Relaxed structures from a DFT study of S substituting for Si at the coincidence interface of C54 TiSi2(001) with Ta-terminated WC-type TaN(0001)

They can include metastable forms and reference structures, such as a clean host or a free molecule. Learned potentials proposed many of the starting structures, and made any amorphous part.

A periodic cell (N57SSi83Ta76Ti42), relaxed in r2SCAN with the first 59 atoms held:
259
Lattice="11.873 4.1324 0 2.3153 12.3972 0 0.4343 0.3208 24.1686" pbc="T T T"
Si 9.677 5.184 0.043
Si 1.862 6.778 0.019
Si 11.534 9.243 0.044
Si 6.886 9.517 0.03
Si 9.254 13.651 0
Si 4.654 2.365 0.056
Si 4.646 5.151 0.074
Si 6.914 6.719 0.055
Si 11.966 6.687 0.053
Ti 7.105 4.066 0.214
Ti 4.449 7.797 0.209
Si 2.211 9.549 0.192
Ti 6.93 12.13 0.25
Si 11.642 14.684 0.176
Ti 2.358 3.856 0.275
Ti 9.185 8.05 0.252
Ti 11.47 12.011 0.262
Ti 2.332 12.211 0.251
Si 2.337 1.17 0.476
Si 9.191 10.695 0.472
N 4.454 2.196 20.539
N 1.575 2.393 20.547
N 8.96 4.377 20.502
N 6.085 4.59 20.497
N 3.201 4.788 20.518
N 10.556 6.762 20.51
N 7.686 6.989 20.485
N 4.837 7.207 20.481
N 1.982 7.398 20.511
N 12.201 9.172 20.499
N 9.325 9.377 20.541
N 6.466 9.595 20.469
N 3.54 9.807 20.475
N 8.063 11.978 20.526
N 5.159 12.203 20.525
N 12.563 14.166 20.527
N 9.671 14.342 20.477
N 14.159 16.542 20.509
N 10.945 11.767 20.552
Ta 7.452 3.585 21.884
Ta 4.952 8.907 21.865
Ta 6.556 11.261 21.943
Ta 8.157 13.649 21.947
Ta 4.6 3.892 22.011
Ta 1.677 4.059 21.974
Ta 11.893 5.793 21.985
Ta 8.993 6.063 21.969
Ta 6.201 6.26 21.992
Ta 3.402 6.442 21.974
Ta 10.73 8.451 21.969
Ta 7.803 8.623 21.984
Ta 2.095 9.028 22.011
Ta 12.369 10.837 21.98
Ta 3.634 11.432 21.972
Ta 11.091 13.462 21.982
Ta 12.641 15.888 22.016
Ta 2.965 1.464 22.104
Ta 9.436 11.041 22.095
Si 5.025 10.939 24.163
Ti 3.361 5.928 2.22
Ti 8.183 5.939 2.216
Si 8.25 3.19 2.301
Si 5.752 4.531 2.291
Si 10.543 4.515 2.31
Si 0.975 4.559 2.295
Si 5.798 7.331 2.289
Si 10.569 7.305 2.264
Si 3.293 8.663 2.3
Ti 5.725 10.053 2.285
Si 12.86 11.482 2.322
Ti 8.133 14.208 2.311
Ti 1.029 1.831 2.395
Si 3.488 3.166 2.387
Si 8.055 8.703 2.366
Ti 10.512 10.037 2.392
Si 3.424 11.462 2.377
Si 8.099 11.48 2.423
Si 5.767 12.805 2.422
Si 10.434 12.805 2.403
Ti 12.868 14.199 2.37
Si 8.129 4.556 4.426
Ti 10.538 5.932 4.438
Si 3.43 7.298 4.432
Si 8.182 7.308 4.447
Si 5.71 8.642 4.441
Si 5.742 11.43 4.449
Si 1.012 0.41 4.478
Ti 3.421 1.812 4.528
Si 1.076 3.227 4.502
Si 5.837 3.216 4.473
Si 3.363 4.559 4.461
Ti 5.77 5.926 4.451
Si 10.484 8.624 4.475
Ti 3.368 10.039 4.46
Ti 8.118 10.053 4.494
Ti 12.886 10.063 4.467
Si 10.516 11.453 4.492
Si 8.078 12.841 4.508
Si 12.841 12.809 4.479
Ti 10.485 14.228 4.481
Si 12.887 15.591 4.477
Si 6.883 10.834 6.514
Si 2.172 2.503 6.648
Si 6.936 2.492 6.634
Ti 4.589 3.866 6.627
Ti 9.358 3.872 6.604
Si 2.249 5.243 6.633
Si 7.011 5.217 6.588
Si 11.765 5.293 6.579
Si 4.53 6.593 6.608
Si 9.299 6.571 6.572
Ti 2.193 7.964 6.584
Ti 6.954 8.031 6.628
Ti 11.705 8.002 6.631
Si 4.595 9.368 6.552
Si 9.411 9.403 6.564
Si 2.157 10.734 6.573
Si 11.672 10.739 6.596
Ti 4.569 12.145 6.572
Ti 9.303 12.15 6.608
Si 11.706 13.518 6.584
Si 6.981 13.555 6.657
Si 4.476 10.75 8.642
Si 2.318 1.101 8.711
Si 6.877 6.492 8.666
Ti 9.311 7.985 8.664
Si 2.246 9.37 8.676
S 7.013 9.388 8.725
Si 9.348 10.763 8.667
Ti 11.715 12.139 8.704
Si 11.684 14.849 8.744
Ti 14.046 16.282 8.675
Si 4.577 2.469 8.802
Ti 7.007 3.856 8.848
Si 9.402 5.223 8.794
Si 4.616 5.267 8.776
Si 2.137 6.605 8.766
Si 11.684 6.62 8.785
Ti 4.635 8.027 8.77
Si 11.707 9.421 8.768
Ti 6.958 12.067 8.775
Si 9.394 13.529 8.771
Ti 2.192 3.866 8.865
Si 3.447 11.5 10.62
Si 8.125 8.547 10.669
Ti 1.174 1.777 10.809
Ti 8.011 5.978 10.802
Ti 5.791 10.034 10.762
Ti 10.295 9.96 10.812
Ti 13.023 14.266 10.808
Ti 3.278 5.718 10.861
Si 12.933 11.611 10.891
Si 10.475 12.63 10.886
Ti 8.255 14.401 10.864
Si 3.461 3.072 11.007
Si 8.49 3.102 11.023
Si 5.738 4.646 11.015
Si 10.782 4.605 11.015
Si 10.414 7.142 11.01
Si 3.419 8.59 11.047
Si 5.754 12.663 11.017
Si 5.658 7.414 11.067
Si 12.562 8.838 11.061
Si 8.096 11.646 11.108
Ta 3.67 11.466 13.142
Ta 2.984 1.497 13.236
Ta 7.808 8.651 13.171
Ta 12.352 10.763 13.232
Ta 11.027 13.494 13.223
Ta 7.378 3.668 13.268
Ta 4.585 3.863 13.25
Ta 1.781 4.043 13.275
Ta 11.932 5.801 13.273
Ta 9.108 6.063 13.263
Ta 6.186 6.226 13.258
Ta 10.744 8.444 13.254
Ta 4.94 8.873 13.289
Ta 2.021 9.038 13.259
Ta 9.476 11.069 13.27
Ta 6.537 11.253 13.296
Ta 12.592 15.798 13.252
Ta 3.335 6.511 13.369
Ta 8.149 13.585 13.358
N 4.467 2.194 14.749
N 1.584 2.394 14.732
N 8.942 4.372 14.723
N 10.584 6.78 14.742
N 7.707 6.985 14.699
N 12.235 9.132 14.732
N 9.326 9.376 14.695
N 6.443 9.59 14.719
N 3.544 9.813 14.71
N 10.948 11.771 14.716
N 5.155 12.203 14.708
N 12.546 14.148 14.724
N 9.659 14.378 14.735
N 14.147 16.532 14.695
N 6.067 4.592 14.751
N 3.217 4.812 14.76
N 4.848 7.203 14.763
N 1.923 7.411 14.76
N 8.056 11.949 14.767
Ta 7.827 8.648 16.148
Ta 3.664 11.474 16.143
Ta 2.965 1.463 16.174
Ta 7.466 3.643 16.167
Ta 4.582 3.857 16.183
Ta 1.709 4.069 16.179
Ta 11.959 5.815 16.166
Ta 9.083 6.04 16.161
Ta 6.208 6.26 16.171
Ta 3.324 6.471 16.19
Ta 10.704 8.428 16.166
Ta 4.94 8.869 16.164
Ta 2.054 9.083 16.168
Ta 12.316 10.819 16.172
Ta 9.439 11.032 16.175
Ta 6.552 11.254 16.172
Ta 11.048 13.426 16.165
Ta 8.165 13.643 16.188
Ta 12.656 15.823 16.159
N 4.462 2.188 17.635
N 1.587 2.404 17.631
N 8.967 4.369 17.612
N 6.084 4.584 17.62
N 3.204 4.798 17.632
N 10.582 6.762 17.619
N 7.706 6.984 17.612
N 4.826 7.198 17.617
N 1.941 7.414 17.626
N 12.201 9.152 17.624
N 9.322 9.373 17.619
N 6.444 9.591 17.609
N 3.552 9.813 17.607
N 10.937 11.761 17.625
N 8.057 11.975 17.628
N 5.163 12.201 17.619
N 12.548 14.155 17.618
N 9.669 14.367 17.621
N 14.159 16.546 17.613
Ta 4.941 8.868 19.047
Ta 2.963 1.466 19.098
Ta 7.467 3.639 19.057
Ta 4.583 3.855 19.082
Ta 1.703 4.073 19.083
Ta 11.955 5.817 19.077
Ta 9.082 6.037 19.065
Ta 6.202 6.253 19.061
Ta 3.327 6.465 19.075
Ta 10.699 8.432 19.075
Ta 7.826 8.654 19.06
Ta 2.058 9.082 19.071
Ta 12.32 10.82 19.078
Ta 9.443 11.038 19.095
Ta 6.555 11.26 19.067
Ta 3.668 11.477 19.062
Ta 11.054 13.424 19.074
Ta 8.167 13.642 19.076
Ta 12.662 15.821 19.071

A slab (N57SSi83Ta76Ti42), relaxed in r2SCAN with the first 59 atoms held:
259
Lattice="11.873 4.1324 0 2.3153 12.3972 0 0 0 34.83" pbc="T T F"
N 11.844 4.145 13.745
N 8.96 4.377 13.738
N 6.085 4.59 13.733
N 10.556 6.762 13.746
N 7.686 6.989 13.722
N 4.837 7.207 13.717
N 1.982 7.398 13.747
N 12.201 9.172 13.735
N 6.466 9.595 13.705
N 3.54 9.807 13.711
N 9.671 14.342 13.713
N 4.454 2.196 13.775
N 1.575 2.393 13.783
N 3.201 4.788 13.755
N 9.325 9.377 13.777
N 10.945 11.767 13.788
N 8.063 11.978 13.762
N 5.159 12.203 13.761
N 12.563 14.166 13.763
Ta 7.452 3.585 15.12
Ta 4.952 8.907 15.101
Ta 4.6 3.892 15.247
Ta 1.677 4.059 15.21
Ta 11.893 5.793 15.221
Ta 8.993 6.063 15.205
Ta 6.201 6.26 15.228
Ta 3.402 6.442 15.21
Ta 10.73 8.451 15.205
Ta 7.803 8.623 15.22
Ta 2.095 9.028 15.248
Ta 12.369 10.837 15.216
Ta 6.556 11.261 15.179
Ta 3.634 11.432 15.209
Ta 11.091 13.462 15.218
Ta 8.157 13.649 15.183
Ta 2.965 1.464 15.34
Ta 9.436 11.041 15.331
Ta 12.641 15.888 15.252
Si 10.111 5.504 17.448
Si 2.297 7.098 17.423
Si 11.968 9.564 17.449
Si 7.32 9.838 17.435
Si 5.025 10.939 17.399
Si 9.688 13.972 17.405
Si 5.088 2.686 17.46
Si 5.08 5.472 17.479
Si 7.348 7.04 17.46
Si 12.4 7.008 17.458
Ti 7.539 4.386 17.619
Ti 4.884 8.118 17.614
Si 2.646 9.87 17.597
Si 12.076 15.005 17.581
Ti 2.792 4.176 17.679
Ti 9.619 8.371 17.657
Ti 11.904 12.332 17.666
Ti 2.766 12.532 17.655
Ti 7.364 12.45 17.655
Si 2.771 1.491 17.88
Si 9.625 11.016 17.877
S 9.334 9.379 4.721
Ta 2.986 1.464 6.513
Ta 7.467 3.656 6.506
Ta 4.588 3.86 6.505
Ta 1.715 4.067 6.517
Ta 11.979 5.811 6.515
Ta 9.085 6.017 6.511
Ta 6.192 6.253 6.508
Ta 3.312 6.461 6.506
Ta 10.744 8.398 6.487
Ta 7.775 8.626 6.481
Ta 4.926 8.856 6.506
Ta 2.048 9.079 6.503
Ta 12.332 10.828 6.515
Ta 9.441 11.091 6.488
Ta 6.539 11.268 6.513
Ta 3.679 11.466 6.504
Ta 11.05 13.447 6.513
Ta 8.175 13.659 6.515
Ta 12.67 15.832 6.504
N 9.32 9.373 7.935
N 4.473 2.194 7.987
N 1.597 2.406 7.989
N 11.853 4.148 7.982
N 8.97 4.377 7.977
N 6.084 4.586 7.981
N 3.206 4.799 7.985
N 10.59 6.753 7.982
N 7.699 6.974 7.976
N 4.815 7.192 7.978
N 1.933 7.41 7.979
N 12.207 9.151 7.984
N 6.43 9.59 7.976
N 3.55 9.806 7.977
N 10.938 11.771 7.984
N 8.052 11.989 7.983
N 5.179 12.195 7.982
N 12.55 14.161 7.981
N 9.669 14.379 7.984
Ta 2.974 1.467 9.414
Ta 7.468 3.646 9.4
Ta 4.586 3.859 9.406
Ta 1.706 4.074 9.412
Ta 11.967 5.817 9.41
Ta 9.085 6.04 9.399
Ta 6.201 6.254 9.398
Ta 3.319 6.468 9.402
Ta 10.7 8.429 9.395
Ta 7.821 8.648 9.387
Ta 4.936 8.862 9.395
Ta 2.055 9.081 9.402
Ta 12.312 10.819 9.406
Ta 9.436 11.039 9.398
Ta 6.557 11.256 9.401
Ta 3.673 11.472 9.403
Ta 11.05 13.432 9.407
Ta 8.17 13.649 9.408
Ta 12.666 15.825 9.404
N 7.703 6.982 10.85
N 4.821 7.194 10.848
N 6.443 9.591 10.845
N 3.553 9.807 10.85
N 4.466 2.191 10.869
N 1.591 2.407 10.871
N 11.847 4.151 10.861
N 8.969 4.37 10.852
N 6.084 4.584 10.854
N 3.204 4.799 10.861
N 10.582 6.764 10.858
N 1.942 7.412 10.858
N 12.198 9.153 10.861
N 9.322 9.376 10.852
N 10.933 11.761 10.863
N 8.059 11.979 10.86
N 5.172 12.202 10.864
N 12.551 14.156 10.86
N 9.669 14.37 10.857
Ta 2.966 1.467 12.336
Ta 7.467 3.64 12.292
Ta 4.583 3.855 12.315
Ta 1.704 4.075 12.318
Ta 11.957 5.819 12.316
Ta 9.082 6.038 12.302
Ta 6.2 6.253 12.295
Ta 3.326 6.464 12.305
Ta 10.698 8.433 12.309
Ta 7.825 8.654 12.296
Ta 4.942 8.866 12.282
Ta 2.058 9.081 12.308
Ta 12.32 10.821 12.313
Ta 9.443 11.039 12.329
Ta 6.558 11.26 12.303
Ta 3.67 11.477 12.305
Ta 11.054 13.424 12.312
Ta 8.168 13.643 12.308
Ta 12.662 15.821 12.312
Ti 3.792 6.251 19.618
Ti 8.613 6.257 19.616
Si 8.685 3.515 19.704
Si 6.184 4.848 19.686
Si 10.972 4.842 19.721
Si 1.405 4.877 19.69
Si 11 7.625 19.681
Si 6.229 7.658 19.693
Si 3.728 8.992 19.705
Ti 6.154 10.381 19.698
Si 13.293 11.805 19.721
Ti 8.564 14.519 19.715
Ti 1.46 2.145 19.802
Si 3.916 3.477 19.78
Si 8.489 9.028 19.773
Ti 10.944 10.356 19.799
Si 3.854 11.783 19.795
Si 8.532 11.793 19.832
Si 6.19 13.104 19.835
Si 10.864 13.121 19.804
Ti 13.299 14.52 19.775
Si 3.783 4.882 21.838
Si 8.549 4.882 21.829
Ti 6.2 6.247 21.838
Si 3.843 7.625 21.825
Si 8.613 7.626 21.837
Si 6.127 8.974 21.848
Si 1.452 0.727 21.901
Ti 3.857 2.127 21.92
Si 1.501 3.546 21.896
Si 6.275 3.53 21.861
Ti 1.43 6.252 21.856
Ti 10.97 6.251 21.87
Si 10.897 8.958 21.897
Ti 3.793 10.366 21.88
Ti 8.544 10.372 21.918
Si 6.206 11.742 21.909
Si 10.942 11.779 21.899
Si 8.521 13.146 21.916
Si 13.27 13.123 21.875
Ti 10.921 14.547 21.879
Si 13.323 15.909 21.884
Si 0.311 1.44 24.016
Si 2.604 2.81 24.015
Si 7.372 2.804 24.014
Ti 5.014 4.187 23.974
Ti 9.777 4.199 23.981
Si 2.663 5.579 23.994
Si 7.425 5.577 23.995
Si 4.97 6.933 23.963
Si 9.725 6.94 24.005
Ti 2.622 8.313 23.985
Ti 7.379 8.309 23.971
Ti 12.13 8.313 24.02
Si 5.028 9.697 23.989
Si 9.785 9.687 24.029
Si 12.091 11.048 23.986
Si 2.583 11.08 24.009
Ti 9.736 12.44 24.039
Ti 4.987 12.451 24.014
Si 7.388 13.832 24.026
Si 12.139 13.839 23.973
Si 7.334 11.04 24.051
Si 2.701 1.446 26.139
Si 5.031 2.812 26.121
Si 4.981 5.586 26.079
Si 9.786 5.562 26.11
Si 2.557 6.953 26.133
Ti 4.977 8.298 26.134
Si 2.659 9.709 26.119
Si 7.427 9.671 26.134
Si 12.121 9.728 26.134
Si 5.034 11.026 26.122
Ti 12.114 12.461 26.095
Si 9.805 13.847 26.147
Si 12.116 15.185 26.099
Ti 2.634 4.192 26.176
Ti 7.399 4.196 26.19
Si 7.338 6.97 26.151
Si 12.109 6.951 26.154
Ti 9.732 8.306 26.194
Si 9.678 11.024 26.209
Ti 2.642 12.448 26.199
Ti 7.385 12.479 26.19
Ti 1.455 2.097 28.237
Si 8.789 3.445 28.225
Si 4.017 3.464 28.245
Si 1.306 4.895 28.229
Si 10.839 4.949 28.228
Si 6.036 5.112 28.198
Ti 8.561 6.218 28.216
Ti 3.749 6.252 28.23
Si 3.694 8.975 28.238
Ti 6.321 10.374 28.232
Ti 8.612 14.569 28.231
Si 11.037 7.593 28.268
Si 6.361 7.725 28.268
Ti 10.95 10.4 28.294
Si 4.036 11.628 28.263
Si 8.671 11.775 28.343
Si 13.248 11.823 28.279
Si 10.93 13.101 28.276
Si 6.074 13.234 28.271
Ti 13.345 14.546 28.254

A slab (N57SSi83Ta76Ti42), relaxed in r2SCAN with the first 59 atoms held:
259
Lattice="11.873 4.1324 0 2.3153 12.3972 0 0 0 34.83" pbc="T T F"
N 11.844 4.145 13.745
N 8.96 4.377 13.738
N 6.085 4.59 13.733
N 10.556 6.762 13.746
N 7.686 6.989 13.722
N 4.837 7.207 13.717
N 1.982 7.398 13.747
N 12.201 9.172 13.735
N 6.466 9.595 13.705
N 3.54 9.807 13.711
N 9.671 14.342 13.713
N 4.454 2.196 13.775
N 1.575 2.393 13.783
N 3.201 4.788 13.755
N 9.325 9.377 13.777
N 10.945 11.767 13.788
N 8.063 11.978 13.762
N 5.159 12.203 13.761
N 12.563 14.166 13.763
Ta 7.452 3.585 15.12
Ta 4.952 8.907 15.101
Ta 4.6 3.892 15.247
Ta 1.677 4.059 15.21
Ta 11.893 5.793 15.221
Ta 8.993 6.063 15.205
Ta 6.201 6.26 15.228
Ta 3.402 6.442 15.21
Ta 10.73 8.451 15.205
Ta 7.803 8.623 15.22
Ta 2.095 9.028 15.248
Ta 12.369 10.837 15.216
Ta 6.556 11.261 15.179
Ta 3.634 11.432 15.209
Ta 11.091 13.462 15.218
Ta 8.157 13.649 15.183
Ta 2.965 1.464 15.34
Ta 9.436 11.041 15.331
Ta 12.641 15.888 15.252
Si 10.111 5.504 17.448
Si 2.297 7.098 17.423
Si 11.968 9.564 17.449
Si 7.32 9.838 17.435
Si 5.025 10.939 17.399
Si 9.688 13.972 17.405
Si 5.088 2.686 17.46
Si 5.08 5.472 17.479
Si 7.348 7.04 17.46
Si 12.4 7.008 17.458
Ti 7.539 4.386 17.619
Ti 4.884 8.118 17.614
Si 2.646 9.87 17.597
Si 12.076 15.005 17.581
Ti 2.792 4.176 17.679
Ti 9.619 8.371 17.657
Ti 11.904 12.332 17.666
Ti 2.766 12.532 17.655
Ti 7.364 12.45 17.655
Si 2.771 1.491 17.88
Si 9.625 11.016 17.877
Ta 2.973 1.469 6.51
Ta 7.47 3.642 6.503
Ta 4.588 3.86 6.506
Ta 1.707 4.078 6.509
Ta 11.966 5.819 6.509
Ta 9.086 6.036 6.504
Ta 6.204 6.253 6.501
Ta 3.323 6.47 6.504
Ta 10.701 8.429 6.508
Ta 7.821 8.647 6.503
Ta 4.939 8.864 6.5
Ta 2.058 9.081 6.504
Ta 12.316 10.82 6.508
Ta 9.436 11.039 6.509
Ta 6.555 11.258 6.505
Ta 3.674 11.475 6.505
Ta 11.05 13.43 6.507
Ta 8.169 13.648 6.508
Ta 12.666 15.823 6.505
N 4.471 2.192 7.983
N 1.591 2.411 7.985
N 11.849 4.152 7.981
N 8.969 4.368 7.977
N 6.086 4.585 7.976
N 3.206 4.802 7.981
N 10.585 6.762 7.981
N 7.704 6.979 7.975
N 4.822 7.195 7.973
N 1.941 7.413 7.979
N 12.2 9.153 7.983
N 9.32 9.373 7.981
N 6.439 9.59 7.975
N 3.556 9.807 7.976
N 10.934 11.763 7.983
N 8.055 11.981 7.981
N 5.172 12.2 7.981
N 12.549 14.155 7.979
N 9.668 14.371 7.98
Ta 2.971 1.469 9.411
Ta 7.468 3.642 9.397
Ta 4.586 3.859 9.404
Ta 1.706 4.077 9.408
Ta 11.964 5.819 9.407
Ta 9.084 6.036 9.399
Ta 6.204 6.253 9.394
Ta 3.322 6.469 9.399
Ta 10.7 8.429 9.405
Ta 7.821 8.647 9.398
Ta 4.939 8.864 9.392
Ta 2.058 9.08 9.4
Ta 12.316 10.82 9.406
Ta 9.436 11.039 9.409
Ta 6.554 11.258 9.401
Ta 3.672 11.475 9.401
Ta 11.05 13.429 9.404
Ta 8.168 13.647 9.404
Ta 12.665 15.823 9.402
N 4.823 7.195 10.845
N 6.442 9.592 10.847
N 3.555 9.808 10.849
N 4.466 2.191 10.867
N 1.59 2.409 10.869
N 11.846 4.152 10.86
N 8.968 4.368 10.852
N 6.084 4.584 10.852
N 3.205 4.799 10.859
N 10.582 6.762 10.859
N 7.703 6.98 10.851
N 1.944 7.413 10.858
N 12.2 9.154 10.862
N 9.322 9.376 10.861
N 10.935 11.761 10.864
N 8.057 11.98 10.861
N 5.171 12.204 10.863
N 12.551 14.155 10.859
N 9.668 14.368 10.854
Ta 2.965 1.468 12.334
Ta 7.467 3.639 12.291
Ta 4.583 3.856 12.313
Ta 1.704 4.075 12.317
Ta 11.957 5.819 12.316
Ta 9.082 6.037 12.303
Ta 6.2 6.252 12.294
Ta 3.327 6.464 12.303
Ta 10.699 8.433 12.312
Ta 7.825 8.654 12.299
Ta 4.942 8.866 12.281
Ta 2.059 9.081 12.308
Ta 12.321 10.821 12.314
Ta 9.443 11.039 12.332
Ta 6.557 11.261 12.303
Ta 3.67 11.477 12.304
Ta 11.054 13.424 12.311
Ta 8.168 13.643 12.307
Ta 12.662 15.821 12.311
Ti 3.793 6.25 19.618
Ti 8.613 6.253 19.62
Si 8.683 3.508 19.709
Si 6.183 4.842 19.686
Si 10.97 4.836 19.722
Si 1.405 4.879 19.698
Si 10.998 7.628 19.682
Si 6.228 7.656 19.688
Si 3.726 8.989 19.7
Ti 6.154 10.379 19.696
Si 13.294 11.802 19.729
Ti 8.564 14.521 19.709
Ti 1.459 2.146 19.803
Si 3.917 3.478 19.782
Si 8.491 9.028 19.773
Ti 10.944 10.355 19.799
Si 3.855 11.782 19.788
Si 8.532 11.794 19.83
Si 6.193 13.108 19.833
Si 10.863 13.123 19.808
Ti 13.3 14.517 19.779
Si 3.788 4.881 21.843
Si 8.555 4.871 21.836
Ti 6.204 6.244 21.828
Si 3.843 7.624 21.821
Si 8.611 7.628 21.835
Si 6.13 8.971 21.838
Si 1.447 0.722 21.897
Ti 3.851 2.129 21.92
Si 1.504 3.542 21.904
Si 6.277 3.528 21.861
Ti 1.431 6.25 21.879
Ti 10.974 6.251 21.862
Si 10.898 8.958 21.898
Ti 3.786 10.365 21.868
Ti 8.549 10.376 21.915
Si 6.194 11.743 21.899
Si 10.951 11.775 21.899
Si 13.262 13.123 21.89
Si 8.514 13.156 21.904
Ti 10.921 14.541 21.892
Si 13.323 15.911 21.894
Si 4.972 6.91 23.938
Si 0.31 1.438 24.011
Si 2.608 2.809 24.033
Si 7.372 2.791 24.034
Ti 5.02 4.173 23.986
Ti 9.77 4.183 24.009
Si 2.664 5.55 24.013
Si 7.425 5.576 23.984
Si 9.732 6.936 23.983
Ti 2.63 8.306 23.989
Ti 7.371 8.312 23.973
Ti 12.134 8.32 24.019
Si 5.021 9.709 23.953
Si 9.793 9.71 24.03
Si 2.571 11.053 24.013
Si 7.337 11.069 24.021
Si 12.09 11.073 24.029
Ti 9.731 12.449 24.002
Ti 4.983 12.456 24.011
Si 7.387 13.838 24.019
Si 12.139 13.829 24.015
Si 2.702 1.423 26.146
Si 5.114 2.785 26.142
Si 5.032 5.574 26.096
Si 9.797 5.612 26.106
Si 2.571 6.944 26.13
Si 7.317 6.943 26.117
Si 12.112 6.935 26.143
Ti 4.988 8.308 26.053
Si 2.666 9.677 26.139
Si 7.37 9.701 26.116
Si 12.112 9.711 26.148
Si 4.968 11.037 26.105
Si 9.802 13.835 26.124
Ti 2.662 4.168 26.233
Ti 7.439 4.225 26.187
Ti 9.736 8.306 26.159
Si 9.726 11.103 26.174
Ti 2.595 12.456 26.187
Ti 7.359 12.451 26.169
Ti 12.106 12.46 26.19
Si 12.098 15.178 26.166
Ti 1.5 2.157 28.236
Si 10.736 4.945 28.244
Si 6.072 4.972 28.233
Ti 3.759 6.158 28.224
Ti 8.53 6.29 28.221
Si 8.403 8.988 28.241
Si 8.44 11.495 28.231
Si 3.927 11.719 28.223
Si 4.122 3.322 28.291
Si 8.752 3.306 28.275
Si 1.271 4.975 28.256
Si 6.091 7.637 28.26
Si 11.085 7.614 28.273
Si 1.551 7.655 28.253
Si 3.83 8.839 28.258
Ti 6.102 10.309 28.264
Ti 10.905 10.444 28.287
Si 6.026 13.111 28.276
Ti 8.717 14.376 28.263
Ti 13.429 14.582 28.256
S 9.719 12.422 29.642
